Relaxed surfaces of W3CaLi4O12 (P2/c)

Miller indices refer to the conventional cell with roughly a = 14.8 Å, b = 6.0 Å, c = 5.0 Å, beta = 90.1°. A slab's termination, or an adsorbate's site, needn't be the most stable one. Unless it was free, the lattice is the bulk crystal's, which may come from another functional.

A (100) slab (2 Ca, 8 Li, 24 O and 6 W atoms), relaxed in r2SCAN with the first 14 atoms held:
40
Lattice="5.0564 0 0 0 5.8444 0 0 0 28.9038" pbc="T T F"
Li 1.449 0.853 12.388
Li 3.977 4.991 12.388
O 3.282 0.881 13.051
O 0.754 4.963 13.051
O 0.518 2.277 13.323
O 3.046 3.567 13.323
W 4.027 1.879 14.336
W 1.499 3.965 14.336
O 2.565 2.476 15.424
O 0.037 3.368 15.424
O 4.556 0.654 15.512
O 2.028 5.19 15.512
Ca 1.265 1.291 16.891
Ca 3.793 4.553 16.891
Li 3.834 2.012 7.852
Li 1.306 3.832 7.852
O 0.602 2.146 8.203
O 3.13 3.698 8.203
O 2.823 0.585 8.429
O 0.294 5.259 8.429
W 1.249 1.005 9.42
W 3.777 4.84 9.42
O 4.757 0.616 10.469
O 2.229 5.228 10.469
O 1.926 2.082 10.68
O 4.454 3.762 10.68
Li 3.766 2.049 11.37
Li 1.238 3.796 11.37
O 3.025 0.678 18.279
O 0.496 5.166 18.279
O 5.033 2.449 18.375
O 2.505 3.395 18.375
W 3.561 1.89 19.472
W 1.033 3.954 19.472
O 1.984 2.289 20.436
O 4.512 3.556 20.436
O 4.276 0.838 20.734
O 1.748 5.007 20.734
Li 1.034 0.859 21.066
Li 3.562 4.986 21.066

A (010) slab (4 Ca, 16 Li, 48 O and 12 W atoms), relaxed in r2SCAN:
80
Lattice="5.0564 0 0 -0.0009 14.9147 0 0 0 25.5234" pbc="T T F"
O 2.345 1.043 7.35
O 0.182 13.872 7.35
O 2.787 5.938 7.552
O 4.796 8.976 7.552
O 4.298 3.61 7.819
O 3.286 11.305 7.819
Li 0.973 2.838 7.963
Li 1.554 12.077 7.963
W 1.264 0 8.276
Ca 1.264 7.457 8.425
Li 3.618 1.944 8.83
W 3.474 4.865 8.764
W 4.109 10.05 8.764
Li 3.965 12.97 8.83
O 0.331 1.249 9.172
O 1.984 3.791 9.245
O 0.543 11.124 9.245
O 2.196 13.665 9.172
O 4.919 5.974 9.365
O 2.665 8.941 9.365
O 2.39 6.008 10.248
O 0.138 8.907 10.248
O 4.5 3.883 10.534
O 3.083 11.032 10.534
O 3 1.171 10.603
O 4.583 13.744 10.603
Li 1.191 1.982 10.792
Li 1.336 12.933 10.792
W 0.971 4.889 10.903
W 1.556 10.026 10.903
Ca 3.792 7.457 11.421
W 3.792 0 11.698
Li 3.565 2.943 11.924
O 1.754 3.637 11.91
O 0.773 11.277 11.91
Li 4.018 11.972 11.924
O 0.453 6.079 12.115
O 2.075 8.835 12.115
O 0.193 1.088 12.209
O 2.334 13.826 12.209
O 2.721 1.088 13.314
O 4.862 13.826 13.314
O 2.981 6.079 13.408
O 4.603 8.835 13.408
Li 1.037 2.943 13.6
O 4.282 3.637 13.614
O 3.301 11.277 13.614
Li 1.49 11.972 13.6
W 1.264 0 13.826
Ca 1.264 7.457 14.102
W 3.5 4.889 14.62
W 4.084 10.026 14.62
Li 3.719 1.982 14.731
Li 3.864 12.933 14.731
O 0.472 1.171 14.92
O 2.055 13.744 14.92
O 1.972 3.883 14.989
O 0.555 11.032 14.989
O 4.918 6.008 15.275
O 2.666 8.907 15.275
O 2.391 5.974 16.158
O 0.137 8.941 16.158
O 4.512 3.791 16.278
O 3.071 11.124 16.278
O 2.86 1.249 16.351
O 4.724 13.665 16.351
Li 1.09 1.944 16.694
Li 1.437 12.97 16.694
W 0.946 4.865 16.76
W 1.581 10.05 16.76
Ca 3.792 7.457 17.098
W 3.792 0 17.247
Li 3.501 2.838 17.56
Li 4.082 12.077 17.56
O 1.769 3.61 17.704
O 0.758 11.305 17.704
O 0.259 5.938 17.972
O 2.268 8.976 17.972
O 4.873 1.043 18.174
O 2.711 13.872 18.174

A (211) slab (8 Ca, 32 Li, 96 O and 24 W atoms), relaxed in r2SCAN:
160
Lattice="7.7281 0 0 -1.1121 16.7608 0 0 0 29.6931" pbc="T T F"
O 1.097 12.301 7.576
Li 4.547 15.876 7.859
O 5.255 14.06 8.134
O 7.227 0.138 8.347
Li 3.194 4.457 8.283
O 6.006 11.383 8.715
O 3.568 2.649 8.814
O 4.889 5.291 8.792
Li -0.746 14.887 8.772
O 3.348 11.354 8.927
O 3.201 16.721 8.97
W 4.772 12.597 9.085
O 1.162 7.937 9.233
W 1.531 12.479 9.218
O 2.902 13.735 9.284
Li 5.299 3.275 9.437
O 1.881 5.235 9.405
W 3.094 1.083 9.646
O 1.273 2.056 9.74
Ca 7.025 9.527 9.736
O 0.223 13.582 9.83
O 0.645 16.458 9.786
Ca 2.984 9.31 9.878
W 7.643 0.733 9.961
W 0.75 6.408 10.142
O 6.633 7.31 10.129
O 1.065 10.819 10.076
Li 3.985 15.231 10.242
O 6.403 2 10.31
O 7.122 5.03 10.425
W 5.258 5.923 10.405
Li 2.673 3.794 10.639
O 4.048 7.254 10.606
O 5.06 13.056 10.768
O 5.825 15.956 10.826
Li 1.241 14.932 10.877
O 5.184 10.081 11.123
O 3.584 1.436 11.298
Li -0.109 3.377 11.323
O 4.513 4.428 11.258
Li 6.834 13.408 11.384
O 1.994 12.47 11.74
O 1.367 6.766 11.756
O 2.914 15.294 11.796
Li 5.342 1.892 11.982
O 0.493 0.875 12.096
O 2.524 9.629 12.058
O 1.658 3.674 12.248
Li 3.758 13.194 12.24
O -0.143 9.525 12.259
W 1.292 10.916 12.356
O -0.58 11.865 12.483
O 0.036 14.843 12.47
O 5.683 6.161 12.583
Li 2.231 1.528 12.711
W 5.789 10.506 12.736
O 6.397 3.349 12.925
Ca 3.486 7.619 12.902
W 6.483 16.024 12.88
O 5.749 0.377 13.14
O 5.157 14.706 13.217
Ca -0.231 7.469 13.316
O 4.589 11.709 13.29
W 5.191 4.559 13.477
W 3.317 15.814 13.452
O 5.305 8.898 13.594
Li 0.965 13.526 13.611
O 3.87 3.19 13.822
O 3.38 5.525 13.759
O 3.143 0.223 13.861
W 1.995 4.18 13.918
Li 7.311 1.937 14.049
O 1.555 11.23 14.076
O 0.742 5.432 14.184
O 2.678 14.175 14.21
Li 5.753 13.13 14.281
O -0.844 16.547 14.539
O 1.949 8.265 14.609
O 1.289 2.67 14.748
Li 3.366 11.621 14.819
Li 4.362 1.65 14.874
O 6.439 10.602 14.945
O 5.779 5.006 15.084
O -0.268 13.485 15.154
Li 1.975 0.142 15.412
O 6.985 7.84 15.51
O 3.937 15.857 15.483
O 6.172 2.042 15.617
Li 0.416 11.334 15.644
W 5.732 9.092 15.775
O 4.584 13.049 15.832
O 4.347 7.746 15.934
O 3.857 10.082 15.871
O 2.423 4.374 16.099
Li 5.65 16.507 16.082
W 2.536 8.713 16.216
W 3.299 14.218 16.241
O 3.139 1.563 16.403
Ca 0.23 5.802 16.377
O 1.458 15.326 16.476
O 1.978 12.894 16.554
Ca 4.242 5.653 16.791
O 1.331 9.922 16.768
W 0.133 14.009 16.814
W 1.938 2.766 16.957
Li 5.497 11.743 16.982
O 2.044 7.11 17.111
O 0.58 1.407 17.21
O 6.579 15.189 17.223
W 6.436 2.356 17.337
O 0.143 3.747 17.434
O 6.07 9.598 17.445
Li 3.97 0.077 17.453
O 5.203 3.643 17.635
O -0.494 12.396 17.597
Li 2.385 11.38 17.711
O 6.36 6.505 17.937
O 3.702 14.739 17.897
O 5.733 0.801 17.953
Li -0.218 16.625 18.309
O 3.215 8.843 18.435
Li 0.108 9.894 18.37
O 4.144 11.836 18.395
O 2.543 3.191 18.57
Li 5.374 15.1 18.816
O 2.667 0.215 18.925
O 0.79 14.076 18.867
O 3.679 6.017 19.088
Li 5.054 9.477 19.054
W 2.469 7.348 19.288
O 0.605 8.242 19.269
O 1.325 11.272 19.383
Li 2.631 14.801 19.451
O 6.662 2.452 19.617
O 1.094 5.961 19.564
W 6.977 6.864 19.552
W 0.084 12.538 19.732
Ca 4.743 3.962 19.815
O 5.971 13.574 19.908
O 6.392 16.451 19.863
Ca 0.703 3.745 19.957
O 6.454 11.216 19.954
W 4.634 12.189 20.047
O 5.847 8.036 20.289
Li 2.429 9.996 20.256
O 3.714 16.297 20.409
W 6.196 0.793 20.475
O 6.565 5.335 20.46
W 2.956 0.675 20.609
O 3.414 13.311 20.723
O 4.38 1.918 20.766
O 2.839 7.98 20.901
O 4.159 10.623 20.879
Li -0.367 15.145 20.921
O 1.722 1.888 20.978
O 0.5 13.134 21.347
Li 4.533 8.815 21.41
O 1.361 15.972 21.559
Li 2.069 14.156 21.834
O 6.63 0.97 22.117

A (21-1) slab (8 Ca, 32 Li, 96 O and 24 W atoms), relaxed in r2SCAN:
160
Lattice="7.7281 0 0 1.1109 16.7614 0 0 0 28.8302" pbc="T T F"
O 1.689 5.153 7.43
Li 0.256 3.846 7.812
O 8.389 16.459 7.755
O 7.054 11.002 8.132
Li 6.887 15.202 8.149
O 5.336 7.222 8.289
O 8.041 7.231 8.326
O 5.806 1.727 8.503
Li 4.797 3.761 8.745
O 6.495 4.743 8.682
O 4.996 12.832 8.715
O 3.192 2.016 8.809
W 2.109 6.039 8.892
O 2.77 7.746 8.954
O 5.383 16.127 9.026
W 7.632 0.671 9.177
O 0.495 2.409 9.164
W 6.62 6.482 9.202
O 3.049 10.772 9.18
O 2.431 13.516 9.165
Li 3.703 15.179 9.214
Ca 4.675 9.131 9.328
Ca 1.06 9.312 9.346
O 3.459 4.992 9.466
W 6.836 12.027 9.54
O 7.27 13.813 9.52
W 4.467 1.097 9.561
Li 2.155 3.198 9.847
W 3.602 12.371 9.801
O 2.401 16.477 9.826
Li 1.211 14.558 10.122
O 0.883 5.589 10.17
Li 6.92 3.574 10.342
O 6.885 8.296 10.325
O 6.422 0.229 10.475
O 8.159 11.305 10.505
O 5.442 11.309 10.563
O 5.052 2.81 10.712
Li 6.02 15.038 10.721
O 5.883 6.187 10.965
O 4.26 14.153 11.022
Li 4.259 5.179 11.214
O 3.796 0.8 11.361
O 4.615 8.766 11.552
Li 3.204 16.679 11.577
O 2.498 3.262 11.732
O 1.958 8.878 11.675
O 3.111 12.102 11.651
Li 1.251 5.488 12.037
O 1.561 14.579 11.98
O 7.632 3.702 12.197
O 3.01 6.372 12.17
W 6.46 7.838 12.167
Li 6.824 0.172 12.367
O 0.821 1.063 12.487
W 4.375 2.467 12.481
O 6.748 15.228 12.596
W 3.212 8.082 12.653
O 7.076 9.415 12.72
Ca 1.35 10.942 12.667
W 3.492 13.88 12.74
O 7.707 6.733 12.827
Ca 5.384 10.987 12.841
O 7.349 12.554 12.765
W 1.185 2.743 12.986
O 4.766 4.148 12.974
O 5.65 1.465 13.227
Li 6.507 5.014 13.156
O 3.719 15.585 13.242
W 7.987 14.127 13.276
O 5.146 7.407 13.454
Li 5.488 16.438 13.483
O 3.542 9.909 13.708
O 4.752 13.058 13.684
O 3.048 1.986 13.754
Li 3.494 5.308 13.86
O 2.079 13.208 13.879
O 1.723 4.501 14.067
Li 1.45 0.032 14.231
O 2.47 7.856 14.386
O 8.592 15.885 14.445
Li 0.773 6.948 14.599
O 0.5 2.479 14.764
Li 6.457 1.671 14.971
O 1.255 10.533 14.951
O 6.903 4.993 15.076
O 6.31 10.683 15.146
O 7.52 13.832 15.122
Li 5.574 7.303 15.347
O 5.916 16.334 15.377
O 4.301 5.515 15.603
O 7.343 8.156 15.588
W 3.075 9.614 15.554
Li 3.444 1.965 15.675
W 1.038 4.236 15.844
O 5.185 2.832 15.856
O 2.244 0.246 16.003
Ca 5.678 12.753 15.989
W 7.57 9.861 16.09
O 3.713 11.187 16.066
O 3.986 14.326 16.11
O 4.314 8.513 16.234
Ca 1.984 12.799 16.164
W 7.85 15.659 16.177
W 5.576 4.513 16.349
O 1.402 5.916 16.344
Li 3.127 6.808 16.463
O 2.319 3.277 16.633
O 6.941 0.607 16.661
W 4.602 15.902 16.663
Li 0.972 1.492 16.793
O 1.773 9.162 16.851
O 7.453 3.718 17.099
O 7.951 11.639 17.179
O 1.375 14.863 17.155
Li 7.858 7.062 17.253
O 6.447 14.975 17.278
O 6.155 6.179 17.469
Li 5.692 1.801 17.617
O 6.801 9.588 17.808
O 4.068 0.792 17.865
O 4.899 4.169 18.118
Li 5.042 8.703 18.109
O 2.903 12.436 18.326
O 5.62 12.432 18.268
O 3.529 6.75 18.355
Li 3.031 3.406 18.488
O 4.177 15.445 18.505
O 1.34 1.39 18.66
Li 2.123 9.183 18.708
Li 7.796 3.781 18.983
O 0.933 7.264 19.004
W 7.46 11.37 19.029
W 5.484 5.882 19.269
O 3.792 9.928 19.31
W 4.226 11.714 19.29
O 6.492 1.988 19.364
Ca 2.274 14.429 19.485
Ca 6.387 14.609 19.502
W 3.331 0.497 19.629
Li 7.359 8.562 19.616
O 1.728 4.571 19.666
W 2.319 6.309 19.654
O 0.903 10.225 19.666
O 8.013 12.969 19.65
O 5.679 7.614 19.805
W 0.114 0.94 19.938
O 8.292 15.995 19.876
O 6.759 4.963 20.021
O 3.456 2.236 20.149
Li 5.154 3.218 20.085
O 6.066 10.909 20.115
O 4.145 5.253 20.327
O 3.021 16.51 20.505
O 5.725 16.519 20.541
Li 4.175 8.539 20.682
O 4.008 12.739 20.698
Li 1.967 3.133 21.018
O 2.673 7.282 21.076
O 0.534 1.826 21.4

A (21-2) slab (10 Ca, 40 Li, 120 O and 30 W atoms), relaxed in r2SCAN:
200
Lattice="12.7355 0 0 -2.0079 15.6202 0 0 0 26.258" pbc="T T F"
O 3.827 9.409 7.539
O 11.28 6.703 7.638
O 8.481 10.769 7.695
O 6.311 14.495 7.727
O 0.454 0.325 7.824
O 8.051 1.744 7.84
O 11.051 3.828 7.833
O 3.394 12.229 7.751
O 2.749 5.835 7.916
Li 5.248 12.814 7.996
Li 9.899 2.275 8.146
O 1.104 10.504 8.117
O 8.624 5.555 8.162
Ca 0.418 7.931 8.328
Li 9.871 12.02 8.261
O 5.695 0.24 8.367
Li 1.875 1.557 8.429
W 10.378 5.383 8.391
W 2.881 10.64 8.377
W 7.472 0.215 8.54
Li 3.025 13.921 8.793
Li 7.624 3.442 8.862
O 1.247 3.308 9.029
Ca 4.374 7.591 9.008
O 6.538 8.684 9.018
W 7.504 10.235 9.05
O 9.294 13.721 9.031
O 6.266 11.541 9.053
W 10.196 15.316 9.131
O 10.901 0.931 9.159
O 3.858 3.611 9.226
O 9.221 8.709 9.234
O -0.755 13.817 9.217
W 2.054 4.925 9.261
Li 7.341 13.452 9.325
Li 12.092 2.935 9.359
O 2.259 8.597 9.524
O 0.629 5.973 9.573
Li 0.055 11.414 9.566
O 10.862 11.057 9.673
O 4.752 13.857 9.687
O 2.846 0.501 9.821
O 9.301 3.301 9.77
O 5.688 5.709 9.84
Li 4.73 1.156 9.876
Ca 7.838 7.007 10.145
O -0.905 8.505 10.09
O 3.391 10.816 10.137
O 10.553 5.551 10.196
O 1.748 13.485 10.231
O 8.02 0.413 10.287
O 6.272 3.027 10.33
W 10.37 9.471 10.432
W 4.956 4.216 10.543
W 0.319 14.5 10.496
O 8.374 10.62 10.611
Li 5.045 11.725 10.594
O 0.302 0.024 10.712
Li 9.765 1.212 10.749
O 3.068 5.387 10.729
Li 10.364 12.581 10.92
O 1.004 10.557 11.204
Li 2.316 1.709 11.334
O 11.475 2.936 11.277
O 4.062 8.211 11.256
W 2.216 9.227 11.29
O 6.758 13.444 11.262
O 5.608 0.114 11.42
W 4.857 14.453 11.44
W 9.505 3.955 11.452
Ca -0.685 6.607 11.522
O 8.185 5.16 11.592
Li 2.342 12.2 11.646
O 9.516 8.06 11.664
O -0.657 13.154 11.722
Li 7.023 1.823 11.759
O 3.917 2.718 11.798
O 1.316 7.852 11.955
O 5.73 10.538 12.016
O 4.122 12.979 12.11
O 8.472 15.58 12.092
O 0.691 4.85 12.188
O 6.515 7.905 12.155
O 10.709 10.081 12.241
Li 7.59 11.188 12.243
O 8.894 2.498 12.262
O 0.561 15.193 12.336
Li 12.312 0.546 12.43
O 5.046 4.768 12.404
O 9.103 12.863 12.443
O 0.967 2.138 12.642
W 5.158 8.959 12.646
O 10.722 4.702 12.739
Li -0.28 10.891 12.656
W 7.791 14.047 12.715
Li 4.334 0.286 12.846
W -0.242 3.453 12.777
Ca 2.686 6.181 12.825
O 3.2 9.856 12.785
O 5.901 15.087 12.884
Ca 6.693 5.992 13.433
Li 5.045 11.887 13.412
O 1.47 12.706 13.374
O 6.179 2.317 13.473
O 11.392 7.471 13.519
W 9.62 8.719 13.481
W -0.42 13.746 13.543
Li 9.659 1.281 13.602
W 4.22 3.214 13.612
O 8.411 10.034 13.617
Li 9.802 11.626 13.828
O -1.732 14.93 13.815
O 4.333 7.405 13.854
O 6.81 12.6 13.922
Li 1.788 0.985 14.015
O 11.405 2.091 14.017
O 0.484 9.674 13.996
O 2.863 4.267 14.103
O 8.687 7.323 14.07
O 3.248 14.814 14.148
O 3.648 1.635 14.242
O -1.102 12.213 14.166
O 8.062 4.321 14.303
O 5.462 9.455 14.46
Li 2.355 10.35 14.499
O 8.028 14.639 14.536
O -0.137 4.113 14.594
Li 5.029 15.593 14.612
Ca 10.064 5.565 14.736
O 1.193 7.013 14.666
W -0.126 8.217 14.806
O 3.771 12.059 14.838
W 2.514 13.34 14.818
Li 7.063 10.463 14.924
W 7.163 2.946 14.968
O 5.317 3.961 15.002
O 10.639 9.237 14.981
O 0.612 14.349 14.996
O 8.375 1.616 15.054
Li 9.742 15.212 15.338
O 6.311 6.786 15.529
Li -0.386 10.961 15.509
O 9.076 12.149 15.546
O 1.005 1.553 15.647
Li 4.333 0.448 15.664
W 4.423 7.957 15.715
W 11.744 2.702 15.826
W 7.052 13.293 15.762
O 3.106 9.146 15.928
O 1.359 11.76 15.971
O 5.623 14.308 16.027
O 5.987 1.357 16.121
Ca 1.541 5.166 16.113
O 11.561 6.621 16.062
O 10.283 3.668 16.168
O 3.691 6.464 16.418
Li 4.649 11.017 16.382
O 6.533 11.671 16.437
O 0.077 8.872 16.488
O 11.252 1.116 16.585
O 2.618 13.935 16.571
Li 9.324 0.759 16.692
O 7.12 3.576 16.734
O 8.75 6.199 16.685
Li 10.022 9.238 16.899
Li 0.029 14.341 16.933
O 0.158 3.464 17.024
W 7.324 7.247 16.997
O 5.521 8.562 17.032
O 8.126 13.976 17.041
O 11.213 11.242 17.099
W 9.91 12.477 17.127
O 3.113 0.632 17.205
W 1.875 1.937 17.208
O 2.841 3.488 17.241
O 8.132 8.865 17.229
O 10.812 14.072 17.227
Ca 5.004 4.582 17.25
Li 1.755 8.731 17.396
Li 4.346 13.872 17.465
W 1.906 11.958 17.718
Li 7.503 10.616 17.829
W 6.497 1.533 17.881
Ca 8.96 4.242 17.93
W 11.736 6.79 17.867
O 3.684 11.932 17.891
Li 12.244 0.153 17.997
O 8.275 1.669 18.141
O 0.755 6.618 18.096
Li -0.52 9.897 18.112
O 6.629 6.338 18.342
Li 2.123 14.979 18.262
O 11.064 8.344 18.425
O 1.328 10.428 18.418
O 8.925 11.848 18.434
O 1.06 13.297 18.531
O 3.977 15.564 18.507
O 0.898 1.404 18.563
O 10.834 5.47 18.62
O 5.552 2.764 18.719

A (001) slab (6 Ca, 24 Li, 72 O and 18 W atoms), relaxed in r2SCAN:
120
Lattice="5.8444 0 0 0 14.9147 0 0 0 31.2247" pbc="T T F"
O 2.834 10.193 7.837
O 0.348 8.866 8.206
O 3.223 5.396 8.373
O 0.5 14.665 8.355
O 3.741 13.482 8.471
Li 4.25 11.518 8.578
O 1.127 3.522 8.727
Li 1.841 1.56 8.954
W 1.506 9.961 8.963
Ca 4.63 7.294 9.113
Li 1.8 13.219 9.054
O 3.882 1.333 9.172
W 4.797 14.689 9.224
O 0.628 11.513 9.303
W 1.959 4.888 9.505
Li 5.297 2.753 9.57
O 0.713 6.171 9.755
O 3.316 11.307 10.242
O 2.134 9.047 10.429
O 0.515 1.336 10.482
O 4.897 8.938 10.737
O 3.322 6.226 10.78
O 5.026 14.032 10.908
O 1.88 13.816 11.013
O 2.359 3.976 11.087
O 4.997 3.789 11.191
Li 0.791 12.02 11.401
W 3.839 10.14 11.531
Li 3.562 12.994 11.694
Ca 1.387 7.405 11.8
W 0.962 0.199 11.867
Li 0.884 3.051 11.936
Li 3.834 2.199 12.088
W 4.036 5.038 12.063
O 4.996 11.241 12.315
O 2.211 1.262 12.549
O 5.328 6.145 12.59
O 2.196 11.124 12.597
O 5.261 1.157 12.883
O 3.246 8.96 12.955
O 2.608 6.064 13.242
O 0.554 13.973 13.379
O 3.675 3.906 13.545
O 0.552 8.856 13.462
O 3.68 13.699 13.612
O 0.976 3.646 13.806
W 1.767 10.005 14.065
Li 4.93 11.928 14.11
Ca 4.486 7.517 14.297
Li 1.969 12.979 14.317
Li 2.071 1.924 14.396
W 4.8 14.867 14.35
Li 5.085 2.91 14.536
W 1.955 4.896 14.626
O 0.787 11.269 14.867
O 3.766 1.24 15.055
O 3.49 11.054 15.092
O 0.716 6.046 15.162
O 0.611 1.073 15.376
O 2.398 8.915 15.496
O 3.446 6 15.729
O 5.233 13.842 15.848
O 2.355 3.862 16.132
O 5.128 8.869 16.063
O 2.078 13.675 16.17
O 5.057 3.647 16.358
W 3.889 10.019 16.598
Li 0.76 12.005 16.688
Li 3.773 12.992 16.828
W 1.044 0.049 16.875
Li 3.875 1.936 16.908
Ca 1.358 7.399 16.928
Li 0.914 2.987 17.115
W 4.078 4.91 17.159
O 4.868 11.27 17.419
O 2.164 1.216 17.612
O 2.169 11.009 17.68
O 5.29 0.942 17.846
O 5.292 6.059 17.763
O 3.236 8.851 17.982
O 2.599 5.955 18.27
O 0.583 13.758 18.342
O 3.649 3.792 18.628
O 0.516 8.77 18.635
O 3.634 13.654 18.675
O 0.848 3.675 18.909
Li 2.01 12.717 19.137
W 1.809 9.877 19.161
Li 4.961 11.865 19.288
Ca 4.457 7.51 19.425
W 4.882 14.717 19.358
Li 2.283 1.921 19.531
W 2.005 4.776 19.694
Li 5.053 2.896 19.824
O 0.848 11.127 20.034
O 3.485 10.94 20.138
O 3.965 1.099 20.212
O 0.818 0.883 20.317
O 2.522 8.689 20.445
O 0.947 5.977 20.488
O 5.33 13.579 20.742
O 3.71 5.868 20.796
O 2.529 3.609 20.983
O 5.131 8.745 21.47
W 3.886 10.027 21.72
Li 0.547 12.162 21.655
O 5.216 3.402 21.921
W 1.047 0.226 22.001
Ca 1.214 7.622 22.112
O 1.963 13.582 22.053
Li 4.044 1.697 22.171
W 4.338 4.954 22.262
Li 4.003 13.355 22.271
O 4.718 11.394 22.498
Li 1.594 3.398 22.646
O 2.103 1.433 22.754
O 5.344 0.25 22.869
O 2.622 9.519 22.851
O 5.496 6.049 23.019
O 3.011 4.722 23.388

A (001) slab (8 Ca, 32 Li, 96 O and 24 W atoms), relaxed in r2SCAN:
160
Lattice="5.8444 0 0 0 14.9147 0 0 0 36.281" pbc="T T F"
O 2.844 10.185 7.832
O 0.353 8.868 8.207
O 3.199 5.403 8.357
O 0.485 14.662 8.363
O 3.729 13.481 8.481
Li 4.244 11.521 8.571
O 1.111 3.523 8.725
Li 1.827 1.566 8.96
W 1.517 9.958 8.961
Ca 4.613 7.298 9.103
Li 1.788 13.223 9.058
O 3.867 1.333 9.171
W 4.783 14.69 9.233
O 0.645 11.512 9.306
W 1.942 4.894 9.495
Li 5.28 2.755 9.568
O 0.692 6.172 9.745
O 3.333 11.298 10.24
O 2.148 9.042 10.424
O 0.495 1.332 10.486
O 4.916 8.924 10.742
O 3.3 6.226 10.762
O 5.006 14.038 10.921
O 1.86 13.806 11.027
O 2.343 3.977 11.077
O 4.98 3.793 11.185
Li 0.817 11.997 11.394
W 3.861 10.135 11.531
Li 3.553 12.992 11.711
Ca 1.356 7.417 11.784
W 0.94 0.194 11.873
Li 0.868 3.052 11.929
Li 3.813 2.204 12.1
W 4.013 5.041 12.051
O 5.023 11.232 12.309
O 2.191 1.26 12.545
O 5.299 6.155 12.577
O 2.225 11.123 12.595
O 5.243 1.161 12.891
O 3.269 8.96 12.958
O 2.57 6.064 13.216
O 0.543 13.983 13.401
O 3.654 3.915 13.536
O 0.586 8.857 13.487
O 3.686 13.69 13.633
O 0.954 3.645 13.805
W 1.808 10.009 14.076
Li 4.951 11.92 14.105
Ca 4.494 7.519 14.305
Li 1.969 12.989 14.318
Li 2.023 1.923 14.388
W 4.787 14.88 14.366
Li 5.061 2.919 14.523
W 1.923 4.917 14.609
O 0.822 11.282 14.859
O 3.722 1.245 15.035
O 0.679 6.062 15.134
O 3.527 11.034 15.083
O 0.569 1.089 15.387
O 2.431 8.919 15.516
O 3.407 6.004 15.689
O 5.205 13.882 15.897
O 2.315 3.886 16.135
O 5.149 8.845 16.086
O 2.051 13.68 16.182
O 4.998 3.628 16.364
W 3.926 10.024 16.616
Li 0.813 11.992 16.678
W 1.011 0.043 16.887
Li 3.841 1.926 16.86
Ca 1.315 7.452 16.893
Li 3.746 12.986 16.876
Li 0.877 2.967 17.069
W 4.015 4.907 17.134
O 4.925 11.292 17.382
O 2.143 1.235 17.574
O 2.237 11.03 17.609
O 5.247 6.07 17.67
O 5.27 1.047 17.869
O 3.31 8.913 18.064
O 2.534 6.003 18.217
O 0.574 13.869 18.412
O 0.598 8.846 18.611
O 3.607 3.885 18.672
O 3.702 13.681 18.707
O 0.919 3.624 18.899
W 1.83 10.008 19.147
Li 4.968 11.949 19.212
Li 2.098 1.929 19.405
Ca 4.529 7.464 19.388
Li 2.003 12.99 19.421
W 4.833 14.873 19.394
Li 5.031 2.924 19.603
W 1.918 4.892 19.665
O 0.846 11.288 19.917
O 3.794 1.236 20.099
O 3.53 11.029 20.146
O 0.695 6.07 20.195
O 0.64 1.033 20.384
O 2.438 8.912 20.592
O 3.413 5.997 20.765
O 5.275 13.826 20.894
O 5.166 8.854 21.147
O 2.317 3.881 21.198
O 2.122 13.67 21.246
O 5.023 3.634 21.422
W 3.921 9.999 21.672
Li 0.784 11.997 21.758
W 1.058 0.036 21.915
Li 3.822 12.993 21.893
Li 3.875 1.927 21.963
Ca 1.35 7.397 21.976
Li 0.893 2.995 22.176
W 4.037 4.906 22.205
O 4.89 11.271 22.477
O 2.158 1.226 22.648
O 2.191 11.001 22.745
O 5.258 6.059 22.794
O 5.302 0.933 22.88
O 3.275 8.851 23.065
O 2.575 5.956 23.323
O 0.601 13.755 23.39
O 3.619 3.793 23.686
O 0.545 8.76 23.704
O 3.653 13.655 23.736
O 0.822 3.684 23.972
W 1.832 9.875 24.23
Li 2.031 12.711 24.181
Li 4.976 11.863 24.352
W 4.904 14.722 24.408
Ca 4.488 7.499 24.497
Li 2.292 1.924 24.57
W 1.983 4.781 24.75
Li 5.027 2.919 24.887
O 0.864 11.122 25.096
O 3.501 10.939 25.204
O 3.984 1.11 25.254
O 0.839 0.877 25.36
O 0.928 5.992 25.539
O 2.544 8.69 25.519
O 5.349 13.583 25.795
O 3.697 5.873 25.857
O 2.511 3.618 26.041
O 5.153 8.743 26.536
Li 0.564 12.161 26.713
W 3.903 10.021 26.786
W 1.062 0.225 27.048
O 5.199 3.404 26.975
O 1.978 13.583 27.11
Li 4.057 1.692 27.223
Ca 1.232 7.617 27.178
W 4.327 4.957 27.321
Li 4.017 13.349 27.321
O 4.734 11.393 27.556
Li 1.6 3.394 27.71
O 2.116 1.435 27.8
O 5.359 0.254 27.918
O 2.645 9.512 27.924
O 5.491 6.047 28.074
O 3 4.731 28.449
